Relaxed point defects in MoSi2 (P6222)

Each is one defect in a periodic cell, named by the atoms that it adds and removes. Nearby atoms may have rearranged, and its site needn't be the most stable one. Unless it was free, the lattice is the bulk crystal's, which may come from another functional.

Mo in place of one Si atom (Mo25Si47, charge -1, atomic moments summing to 2.6 μB), loosely relaxed in r2SCAN:
72
Lattice="0 -7.9399 -6.5765 0 -7.9399 6.5765 -9.1682 0 -6.5765" pbc="T T T"
Si -8.052 -8.58 -10.987
Mo -8.017 -9.927 -8.782
Si -5.72 -8.609 -8.773
Si -8.056 -7.302 -8.772
Mo -5.725 -5.957 -8.769
Si -7.988 -4.619 -8.76
Si -6.909 -13.256 -6.569
Si -6.869 -10.626 -6.583
Si -4.606 -9.259 -6.582
Mo -2.376 -7.986 -6.606
Mo -6.882 -7.94 -6.578
Si -4.59 -6.657 -6.587
Si -9.161 -6.642 -6.583
Si -6.881 -5.283 -6.58
Mo -9.167 -3.989 -6.582
Mo -4.58 -3.977 -6.578
Si -6.857 -2.679 -6.572
Si -9.151 -1.29 -6.565
Si -5.689 -15.244 -4.367
Si -5.751 -12.565 -4.386
Si -3.43 -11.259 -4.396
Si -7.999 -11.241 -4.372
Mo -5.74 -9.926 -4.385
Mo -1.143 -9.939 -4.396
Si -8.036 -8.592 -4.384
Si -3.452 -8.59 -4.387
Si -5.71 -7.296 -4.387
Si -1.13 -7.287 -4.412
Mo -8.021 -5.96 -4.391
Mo -3.443 -5.956 -4.391
Si -1.146 -4.658 -4.407
Si -5.745 -4.622 -4.39
Si -8.005 -3.327 -4.383
Si -3.415 -3.327 -4.394
Mo -5.714 -2.004 -4.387
Mo -7.987 -13.867 -4.322
Mo -1.207 -13.858 -2.297
Si -3.491 -15.249 -2.224
Si -3.43 -12.558 -2.204
Si -5.756 -11.262 -2.194
Si -1.191 -11.247 -2.219
Mo -8.026 -9.934 -2.192
Mo -3.441 -9.922 -2.204
Si -5.705 -8.599 -2.184
Si -1.122 -8.587 -2.209
Si -8.014 -7.301 -2.204
Si -3.462 -7.292 -2.196
Mo -5.721 -5.956 -2.207
Mo -1.153 -5.966 -2.196
Si -8.011 -4.655 -2.175
Si -3.413 -4.624 -2.201
Si -5.759 -3.327 -2.196
Si -1.174 -3.329 -2.205
Mo -3.453 -2.003 -2.202
Mo -0.037 -14.597 -0.074
Si -2.298 -13.2 -0.023
Mo -0.002 -11.843 -0.003
Si -2.281 -10.607 -0.008
Si -4.571 -9.251 -0.005
Si -0.004 -9.236 -0.012
Mo -6.797 -7.989 0.04
Mo -2.282 -7.944 -0.002
Si -4.57 -6.649 -0.005
Si -2.303 -5.285 -0.018
Mo -4.584 -3.98 0.005
Si -2.291 -2.681 -0.02
Mo -1.145 -9.92 2.191
Si -3.443 -8.607 2.184
Si -1.128 -7.313 2.187
Mo -3.449 -5.959 2.175
Si -1.175 -4.607 2.154
Si -1.092 -8.573 4.423

Mo in place of one Si atom (Mo25Si47, charge -3, atomic moments summing to 2.5 μB), loosely relaxed in r2SCAN:
72
Lattice="0 -7.9399 -6.5765 0 -7.9399 6.5765 -9.1682 0 -6.5765" pbc="T T T"
Si -8.07 -8.527 -11.032
Mo -8.012 -9.903 -8.801
Si -5.722 -8.602 -8.777
Si -8.049 -7.3 -8.784
Mo -5.697 -5.952 -8.73
Si -7.973 -4.592 -8.723
Si -6.934 -13.245 -6.603
Mo -4.586 -11.908 -6.573
Mo -9.163 -11.805 -6.614
Si -6.877 -10.609 -6.581
Si -4.614 -9.265 -6.59
Si -9.165 -9.233 -6.573
Mo -2.417 -8.034 -6.648
Mo -6.888 -7.944 -6.574
Si -4.577 -6.668 -6.583
Si -9.154 -6.641 -6.58
Si -6.876 -5.276 -6.565
Mo -4.577 -3.967 -6.566
Si -6.857 -2.664 -6.574
Si -5.69 -15.221 -4.354
Si -5.731 -12.552 -4.387
Si -3.42 -11.263 -4.392
Si -7.994 -11.235 -4.365
Mo -5.734 -9.917 -4.376
Mo -1.147 -9.947 -4.403
Si -8.034 -8.568 -4.351
Si -3.468 -8.601 -4.401
Si -5.719 -7.281 -4.384
Mo -8.014 -5.96 -4.387
Mo -3.451 -5.959 -4.394
Si -1.096 -4.713 -4.443
Si -5.746 -4.611 -4.385
Si -8.004 -3.306 -4.39
Si -3.396 -3.338 -4.4
Mo -5.722 -1.984 -4.399
Mo -7.904 -13.811 -4.261
Si -1.254 -7.338 -4.349
Mo -1.176 -13.88 -2.261
Si -3.489 -15.249 -2.219
Si -3.414 -12.573 -2.184
Si -5.744 -11.253 -2.186
Si -1.183 -11.245 -2.217
Mo -8.027 -9.929 -2.192
Mo -3.435 -9.92 -2.202
Si -5.709 -8.581 -2.193
Si -1.113 -8.597 -2.195
Si -3.466 -7.287 -2.195
Mo -1.161 -5.961 -2.188
Mo -5.711 -5.933 -2.207
Si -8.004 -4.627 -2.194
Si -3.425 -4.622 -2.205
Si -5.757 -3.31 -2.205
Si -1.175 -3.341 -2.221
Mo -3.472 -2.014 -2.229
Si -8.1 -7.265 -2.079
Si -2.236 -13.25 -0.024
Si -2.277 -10.616 -0.008
Si -4.57 -9.245 -0.008
Mo -6.768 -7.981 0.007
Mo -2.278 -7.943 0
Si -4.574 -6.647 -0.003
Si -2.304 -5.272 -0.015
Mo -0.004 -3.985 0.004
Si -2.298 -2.674 -0.042
Si -0.026 -1.268 -0.04
Mo -0.056 -14.617 0.279
Mo -1.143 -9.919 2.194
Si -3.446 -8.6 2.177
Si -1.122 -7.305 2.188
Mo -3.44 -5.951 2.17
Si -1.167 -4.623 2.18
Si -1.116 -8.584 4.395

Mo in place of one Si atom (Mo25Si47, charge -5, atomic moments summing to 0.8 μB), loosely relaxed in r2SCAN:
72
Lattice="0 -7.9399 -6.5765 0 -7.9399 6.5765 -9.1682 0 -6.5765" pbc="T T T"
Si -8.076 -8.513 -11.051
Mo -7.993 -9.884 -8.829
Si -5.723 -8.607 -8.781
Si -8.043 -7.312 -8.77
Mo -5.673 -5.952 -8.717
Si -7.965 -4.589 -8.709
Mo -2.434 -8.031 -6.657
Si -6.983 -13.276 -6.59
Mo -4.59 -11.906 -6.578
Si -6.893 -10.614 -6.584
Si -4.612 -9.271 -6.596
Si -9.16 -9.236 -6.573
Mo -6.891 -7.949 -6.571
Si -4.573 -6.673 -6.582
Si -9.152 -6.639 -6.576
Si -6.87 -5.273 -6.562
Si -6.854 -2.651 -6.572
Si -1.031 -4.771 -4.483
Si -5.732 -12.562 -4.392
Si -8.019 -11.267 -4.381
Si -3.422 -11.262 -4.401
Mo -1.147 -9.951 -4.409
Mo -5.739 -9.924 -4.373
Si -3.478 -8.605 -4.407
Si -5.722 -7.281 -4.378
Mo -8.002 -5.967 -4.389
Mo -3.45 -5.96 -4.39
Si -5.733 -4.614 -4.385
Si -7.99 -3.304 -4.399
Si -3.382 -3.347 -4.411
Mo -5.695 -2.002 -4.399
Si -5.675 -15.225 -4.345
Si -8.031 -8.569 -4.337
Si -1.28 -7.349 -4.313
Mo -7.876 -13.844 -4.194
Mo -1.189 -13.884 -2.29
Si -3.489 -15.247 -2.22
Si -3.419 -12.574 -2.192
Si -5.747 -11.25 -2.188
Si -1.192 -11.24 -2.235
Mo -8.028 -9.93 -2.188
Mo -3.443 -9.918 -2.215
Si -5.725 -8.58 -2.182
Si -1.107 -8.603 -2.192
Si -3.47 -7.287 -2.19
Mo -1.172 -5.962 -2.173
Mo -5.712 -5.933 -2.203
Si -7.996 -4.626 -2.209
Si -3.422 -4.624 -2.21
Si -1.177 -3.353 -2.223
Si -5.752 -3.31 -2.206
Mo -3.476 -2.02 -2.234
Si -8.147 -7.257 -1.99
Si -2.224 -13.239 -0.059
Mo -0.029 -11.763 -0.127
Si -2.29 -2.654 -0.051
Mo -4.573 -11.903 0.006
Si -2.281 -10.611 -0.019
Si -4.564 -9.242 -0.011
Mo -6.733 -7.975 0.029
Mo -2.27 -7.946 0
Si -4.576 -6.643 0.001
Si -2.308 -5.262 -0.017
Mo 0 -3.989 0.012
Si -0.015 -1.178 -0.043
Mo -0.108 -14.569 0.367
Mo -1.141 -9.921 2.2
Si -3.441 -8.604 2.174
Si -1.111 -7.312 2.185
Mo -3.441 -5.945 2.161
Si -1.165 -4.621 2.17
Si -1.129 -8.592 4.39

One interstitial Si atom (Mo54Si109, charge +4), relaxed in r2SCAN:
163
Lattice="0 0 13.1529 13.7523 0 0 6.8761 11.9098 0" pbc="T T T"
Si 2.388 2.726 0.02
Mo 4.592 3.974 0.004
Mo 9.169 3.963 0.005
Si 11.452 5.274 0
Si 9.176 6.636 0
Mo 11.458 7.95 0.006
Mo 16.035 7.938 0.003
Si 18.238 9.183 0.021
Si 6.876 11.909 1.094
Si 3.554 0.703 2.172
Si 8.022 0.655 2.194
Mo 1.174 1.977 2.199
Mo 5.736 1.992 2.19
Mo 10.285 1.998 2.198
Si 3.437 3.342 2.222
Si 7.984 3.341 2.195
Si 12.59 3.317 2.197
Si 5.752 4.623 2.198
Si 10.337 4.626 2.194
Si 14.929 4.631 2.204
Mo 8.014 5.961 2.187
Mo 12.613 5.951 2.187
Mo 17.189 5.955 2.195
Si 5.699 7.278 2.203
Si 10.291 7.284 2.194
Si 14.875 7.286 2.198
Si 8.038 8.593 2.197
Si 12.644 8.569 2.195
Si 17.19 8.568 2.222
Mo 10.343 9.913 2.198
Mo 14.891 9.919 2.19
Mo 19.451 9.933 2.198
Si 17.077 11.207 2.174
Si 12.607 11.255 2.194
Si 12.214 0.628 2.514
Si 8.418 11.288 2.515
Si 10.249 0.64 4.427
Si 5.723 0.654 4.389
Mo 3.45 1.992 4.392
Mo 8.018 1.99 4.382
Mo 12.605 2.013 4.429
Si 5.751 3.327 4.393
Si 10.316 3.345 4.399
Si 14.929 3.341 4.394
Si 3.425 4.627 4.399
Si 7.998 4.622 4.388
Si 12.585 4.629 4.389
Mo 5.728 5.956 4.386
Mo 10.314 5.955 4.38
Mo 14.9 5.954 4.387
Si 8.042 7.281 4.389
Si 12.63 7.287 4.388
Si 17.203 7.283 4.398
Si 5.698 8.568 4.393
Si 10.311 8.564 4.398
Si 14.877 8.582 4.393
Mo 8.025 9.899 4.428
Mo 12.611 9.921 4.383
Mo 17.179 9.918 4.393
Si 10.379 11.27 4.428
Si 14.905 11.255 4.39
Si 1.126 0.716 4.472
Si 19.501 11.195 4.47
Mo 2.296 0.003 6.582
Mo 6.876 0.002 6.574
Mo 11.455 0 6.582
Si 4.593 1.304 6.578
Si 9.153 1.311 6.591
Si 13.744 1.314 6.607
Si 2.299 2.68 6.584
Si 6.874 2.674 6.578
Si 11.443 2.688 6.59
Mo 4.585 3.974 6.579
Mo 9.163 3.976 6.579
Mo 13.755 3.979 6.583
Si 6.874 5.271 6.576
Si 11.459 5.279 6.577
Si 16.046 5.278 6.578
Si 4.582 6.633 6.578
Si 9.168 6.632 6.577
Si 13.754 6.64 6.577
Mo 6.872 7.932 6.582
Mo 11.464 7.936 6.58
Mo 16.043 7.938 6.579
Si 9.185 9.224 6.589
Si 13.754 9.237 6.578
Si 18.329 9.23 6.584
Si 6.883 10.598 6.607
Si 11.474 10.599 6.591
Si 16.035 10.606 6.579
Si 12.618 0.663 8.736
Si 8.01 11.247 8.736
Si 3.47 0.649 8.76
Si 8.035 0.65 8.766
Mo 1.149 1.988 8.764
Mo 5.733 1.984 8.766
Mo 10.305 1.987 8.762
Si 3.427 3.327 8.766
Si 8.001 3.32 8.767
Si 12.58 3.345 8.755
Si 5.752 4.614 8.766
Si 10.328 4.623 8.766
Si 14.916 4.638 8.754
Mo 8.023 5.949 8.766
Mo 12.604 5.962 8.766
Mo 17.189 5.955 8.769
Si 5.712 7.272 8.753
Si 10.3 7.286 8.767
Si 14.876 7.296 8.767
Si 8.048 8.565 8.754
Si 12.626 8.59 8.767
Si 17.202 8.583 8.766
Mo 10.322 9.924 8.763
Mo 14.893 9.926 8.766
Mo 19.478 9.923 8.762
Si 12.593 11.26 8.766
Si 17.158 11.26 8.76
Si 1.184 0.613 10.874
Si 5.721 0.649 10.948
Mo 12.584 2 10.918
Si 14.949 3.357 10.917
Si 12.573 4.644 10.947
Si 8.055 7.265 10.947
Si 5.68 8.552 10.917
Mo 8.045 9.91 10.918
Si 14.907 11.26 10.948
Si 19.443 11.297 10.873
Si 10.27 0.648 10.953
Mo 3.45 1.993 10.953
Mo 8.022 1.984 10.959
Si 5.756 3.32 10.953
Si 10.323 3.328 10.956
Si 3.43 4.626 10.957
Si 8.003 4.612 10.958
Mo 5.73 5.946 10.962
Mo 10.315 5.956 10.966
Mo 14.898 5.963 10.964
Si 12.625 7.297 10.958
Si 17.198 7.284 10.957
Si 10.305 8.582 10.956
Si 14.872 8.589 10.953
Mo 12.607 9.926 10.96
Mo 17.179 9.917 10.952
Si 10.358 11.262 10.953
Si 13.985 1.647 12.828
Si 6.638 10.262 12.827
Mo 2.302 0.03 13.146
Si 4.611 1.308 13.123
Si 9.15 1.299 13.142
Si 6.882 2.669 13.146
Si 11.462 2.666 13.146
Mo 13.758 4.002 13.145
Si 6.883 5.246 13.15
Si 4.579 6.617 13.15
Mo 6.869 7.909 13.145
Si 9.164 9.245 13.146
Si 13.746 9.241 13.147
Si 11.477 10.612 13.142
Si 16.017 10.603 13.124
Mo 18.325 11.882 13.146
Mo 6.876 0.001 13.15
Si 16.049 5.292 13.15
Si 13.744 6.665 13.15

Mo in place of one Si atom (Mo55Si107, charge +2), relaxed in r2SCAN:
162
Lattice="0 0 13.1529 13.7523 0 0 6.8761 11.9098 0" pbc="T T T"
Mo 2.298 -0.001 0.02
Mo 6.877 0.001 -0.001
Si 9.153 1.303 -0.001
Si 2.316 2.688 0.021
Mo 4.586 3.967 0.001
Mo 6.876 7.934 -0.001
Mo 11.461 7.944 0.001
Si 6.876 10.584 0
Si 3.481 0.646 2.21
Si 8.042 0.65 2.196
Si 12.604 0.636 2.226
Mo 5.732 1.987 2.193
Mo 10.31 1.989 2.197
Si 3.43 3.335 2.205
Si 7.998 3.325 2.192
Si 12.577 3.302 2.198
Si 5.755 4.622 2.194
Si 10.336 4.623 2.185
Si 14.936 4.649 2.214
Mo 3.441 5.962 2.19
Mo 8.021 5.955 2.189
Mo 12.617 5.956 2.178
Si 5.711 7.286 2.192
Si 10.29 7.296 2.187
Si 14.883 7.3 2.194
Si 8.04 8.585 2.195
Si 12.626 8.592 2.188
Si 17.208 8.586 2.193
Mo 5.728 9.911 2.195
Mo 10.313 9.929 2.178
Mo 14.898 9.927 2.19
Si 7.971 11.255 2.181
Si 12.594 11.261 2.194
Si 17.173 11.26 2.184
Mo 14.899 2.013 2.255
Si 1.125 0.633 4.394
Si 5.713 0.646 4.385
Si 10.287 0.644 4.388
Mo 3.44 1.991 4.381
Mo 8.021 1.987 4.382
Mo 12.613 1.985 4.387
Si 5.754 3.325 4.386
Si 10.331 3.326 4.381
Si 14.932 3.346 4.406
Si 3.425 4.63 4.39
Si 8.003 4.62 4.384
Si 12.589 4.624 4.38
Mo 5.731 5.956 4.386
Mo 10.318 5.958 4.375
Mo 14.9 5.965 4.388
Si 8.042 7.291 4.384
Si 12.625 7.296 4.381
Si 17.212 7.297 4.387
Si 5.711 8.586 4.385
Si 10.297 8.588 4.381
Si 14.878 8.593 4.385
Mo 8.027 9.924 4.382
Mo 12.604 9.925 4.381
Mo 17.189 9.929 4.382
Si 10.335 11.256 4.385
Si 14.916 11.261 4.384
Si 19.5 11.254 4.394
Mo 2.295 0.004 6.574
Mo 6.877 0.001 6.576
Mo 11.458 0.004 6.577
Si 4.589 1.302 6.572
Si 9.165 1.302 6.574
Si 13.752 1.299 6.573
Si 2.301 2.671 6.578
Si 6.877 2.671 6.573
Si 11.453 2.67 6.567
Mo 4.583 3.974 6.578
Mo 9.17 3.974 6.574
Mo 13.752 3.975 6.575
Si 6.877 5.273 6.573
Si 11.458 5.28 6.568
Si 16.046 5.28 6.578
Si 4.585 6.643 6.576
Si 9.168 6.643 6.57
Si 13.753 6.649 6.572
Mo 6.877 7.943 6.576
Mo 11.46 7.945 6.575
Mo 16.046 7.945 6.576
Si 9.168 9.241 6.572
Si 13.753 9.244 6.573
Si 18.337 9.241 6.574
Si 6.876 10.604 6.572
Si 11.462 10.609 6.574
Si 16.043 10.609 6.573
Si 12.573 3.348 8.738
Si 3.465 0.644 8.759
Si 8.04 0.647 8.763
Si 12.628 0.634 8.754
Mo 5.732 1.988 8.765
Mo 10.312 1.992 8.764
Mo 14.892 1.986 8.758
Si 3.422 3.326 8.768
Si 8 3.325 8.763
Si 5.75 4.621 8.765
Si 10.328 4.63 8.758
Si 14.915 4.624 8.768
Mo 8.021 5.957 8.76
Mo 12.606 5.966 8.757
Mo 17.185 5.959 8.773
Si 5.711 7.292 8.764
Si 10.293 7.296 8.761
Si 14.881 7.295 8.767
Si 8.041 8.587 8.764
Si 12.628 8.593 8.762
Si 17.208 8.589 8.767
Mo 10.316 9.93 8.764
Mo 14.903 9.925 8.767
Mo 19.477 9.924 8.765
Si 8.004 11.252 8.751
Si 12.59 11.261 8.764
Si 17.172 11.256 8.763
Si 1.154 0.633 10.916
Si 10.271 0.646 10.938
Mo 3.441 1.987 10.95
Mo 12.606 2.015 10.89
Si 10.325 3.334 10.945
Si 12.569 4.648 10.933
Si 5.711 0.648 10.953
Mo 8.021 1.987 10.953
Si 5.756 3.325 10.957
Si 14.927 3.298 10.952
Si 3.415 4.62 10.964
Si 7.998 4.621 10.955
Mo 5.732 5.954 10.958
Mo 10.311 5.961 10.955
Mo 14.887 5.955 10.97
Si 8.042 7.286 10.958
Si 12.622 7.3 10.954
Si 17.217 7.296 10.963
Si 5.713 8.585 10.955
Si 10.296 8.584 10.955
Si 14.877 8.591 10.96
Mo 8.025 9.913 10.953
Mo 12.607 9.926 10.955
Mo 17.195 9.931 10.972
Si 10.334 11.26 10.965
Si 14.913 11.262 10.954
Si 19.537 11.256 10.969
Mo 11.455 0.004 13.132
Si 4.6 1.301 13.146
Mo 13.753 1.368 13.142
Si 6.877 2.67 13.15
Si 11.439 2.687 13.134
Si 6.878 5.27 13.149
Si 11.453 5.28 13.147
Si 9.168 6.636 13.148
Si 13.752 6.669 13.15
Mo 16.044 7.944 13.149
Si 13.752 9.244 13.149
Si 11.477 10.607 13.15
Si 16.027 10.607 13.15
Mo 9.167 3.967 13.151
Mo 13.752 3.981 13.151
Si 16.051 5.279 13.151
Si 4.586 6.636 13.151
Si 9.172 9.221 13.15
Si 18.333 9.22 13.151

One Si vacancy (Mo54Si107, charge -4), relaxed in r2SCAN:
161
Lattice="0 0 13.1529 13.7523 0 0 6.8761 11.9098 0" pbc="T T T"
Mo 6.875 0.002 0.001
Si 4.569 1.315 0.009
Si 11.608 2.573 0.015
Si 6.874 2.668 0
Mo 4.584 3.972 0.007
Mo 13.75 4.049 0
Si 16.042 5.249 0
Si 6.876 5.272 0
Si 11.46 5.25 0
Si 9.166 6.64 0.003
Si 13.75 6.613 0
Mo 6.876 7.933 0.001
Mo 11.46 7.94 0.001
Mo 16.041 7.94 0.002
Si 9.159 9.25 0.007
Si 13.752 9.239 0
Si 16.053 10.614 0.002
Si 6.875 10.752 0.001
Mo 18.268 11.875 0.004
Si 12.709 0.7 2.013
Si 3.448 0.66 2.201
Si 8.046 0.651 2.184
Mo 5.736 1.988 2.193
Mo 10.3 1.994 2.189
Si 3.397 3.311 2.161
Si 8.01 3.322 2.189
Si 12.625 3.293 2.169
Si 5.744 4.618 2.19
Si 10.345 4.61 2.186
Si 14.916 4.616 2.19
Mo 8.023 5.956 2.198
Mo 12.595 5.964 2.213
Mo 17.192 5.963 2.193
Si 5.717 7.296 2.188
Si 10.295 7.292 2.196
Si 14.876 7.289 2.188
Si 8.035 8.603 2.186
Si 12.62 8.588 2.195
Si 17.213 8.594 2.184
Mo 5.736 9.908 2.19
Mo 10.321 9.919 2.208
Mo 14.892 9.924 2.193
Si 7.99 11.302 2.157
Si 12.583 11.264 2.191
Si 17.188 11.272 2.196
Mo 1.163 2.004 2.257
Si 19.505 11.295 4.333
Si 1.118 0.643 4.384
Si 5.708 0.654 4.387
Si 10.302 0.656 4.373
Mo 3.454 1.994 4.403
Mo 8.02 1.987 4.39
Mo 12.598 1.983 4.39
Si 5.748 3.323 4.384
Si 10.338 3.322 4.379
Si 14.929 3.321 4.385
Si 3.42 4.615 4.376
Si 8.002 4.621 4.383
Si 12.584 4.606 4.375
Mo 5.732 5.959 4.384
Mo 10.31 5.958 4.391
Mo 14.902 5.961 4.387
Si 8.042 7.298 4.381
Si 12.624 7.294 4.388
Si 17.213 7.296 4.382
Si 5.713 8.599 4.382
Si 10.289 8.592 4.386
Si 14.879 8.591 4.382
Mo 8.025 9.929 4.384
Mo 12.609 9.93 4.393
Mo 17.19 9.928 4.381
Si 10.33 11.268 4.384
Si 14.919 11.266 4.382
Mo 2.291 -0.001 6.579
Mo 6.875 0.002 6.577
Mo 11.458 -0.001 6.575
Si 4.582 1.301 6.583
Si 9.17 1.301 6.57
Si 13.752 1.301 6.576
Si 2.288 2.671 6.581
Si 6.874 2.673 6.576
Si 11.46 2.671 6.572
Mo 4.586 3.978 6.582
Mo 9.164 3.978 6.573
Mo 13.751 3.978 6.577
Si 6.876 5.275 6.576
Si 11.459 5.271 6.574
Si 16.045 5.271 6.578
Si 4.584 6.644 6.576
Si 9.164 6.644 6.577
Si 13.75 6.641 6.576
Mo 6.875 7.947 6.578
Mo 11.457 7.945 6.578
Mo 16.045 7.945 6.577
Si 9.164 9.25 6.579
Si 13.752 9.244 6.576
Si 18.34 9.25 6.574
Si 6.874 10.62 6.577
Si 11.456 10.613 6.578
Si 16.045 10.613 6.574
Si 12.63 0.643 8.77
Si 3.446 0.657 8.781
Si 8.042 0.654 8.767
Mo 1.152 1.983 8.763
Mo 5.73 1.986 8.763
Mo 10.296 1.994 8.75
Si 3.414 3.322 8.775
Si 8.003 3.323 8.77
Si 12.575 3.32 8.769
Si 5.747 4.621 8.771
Si 10.329 4.617 8.777
Si 14.917 4.607 8.778
Mo 3.44 5.958 8.762
Mo 8.019 5.959 8.769
Mo 12.601 5.961 8.766
Si 5.709 7.298 8.774
Si 10.291 7.296 8.773
Si 14.879 7.294 8.767
Si 8.036 8.601 8.773
Si 12.622 8.592 8.772
Si 17.212 8.593 8.768
Mo 10.312 9.929 8.772
Mo 14.893 9.93 8.76
Mo 19.478 9.93 8.769
Si 7.998 11.297 8.823
Si 12.585 11.266 8.772
Si 17.173 11.267 8.77
Mo 12.588 2.004 10.895
Mo 14.907 5.963 10.941
Mo 17.181 9.918 10.945
Si 5.703 0.65 10.97
Si 10.301 0.659 10.952
Mo 3.45 1.994 10.965
Mo 8.014 1.988 10.96
Si 5.741 3.322 10.965
Si 10.353 3.312 10.991
Si 14.878 3.295 10.983
Si 3.404 4.61 10.968
Si 8.005 4.618 10.964
Si 12.584 4.616 10.963
Mo 5.728 5.957 10.955
Mo 10.309 5.964 10.96
Si 8.034 7.298 10.966
Si 12.627 7.289 10.966
Si 17.209 7.292 10.959
Si 5.714 8.604 10.968
Si 10.287 8.594 10.969
Si 14.881 8.588 10.958
Mo 8.012 9.91 10.964
Mo 12.61 9.924 10.96
Si 10.316 11.272 10.957
Si 14.92 11.264 10.964
Si 19.514 11.302 10.997
Si 1.039 0.703 11.145
Si 9.183 1.315 13.144
Si 2.134 2.568 13.134
Mo 9.167 3.972 13.148
Si 4.582 6.64 13.15
Si 18.346 9.25 13.145
Si 11.448 10.614 13.151
Mo 9.235 11.876 13.151
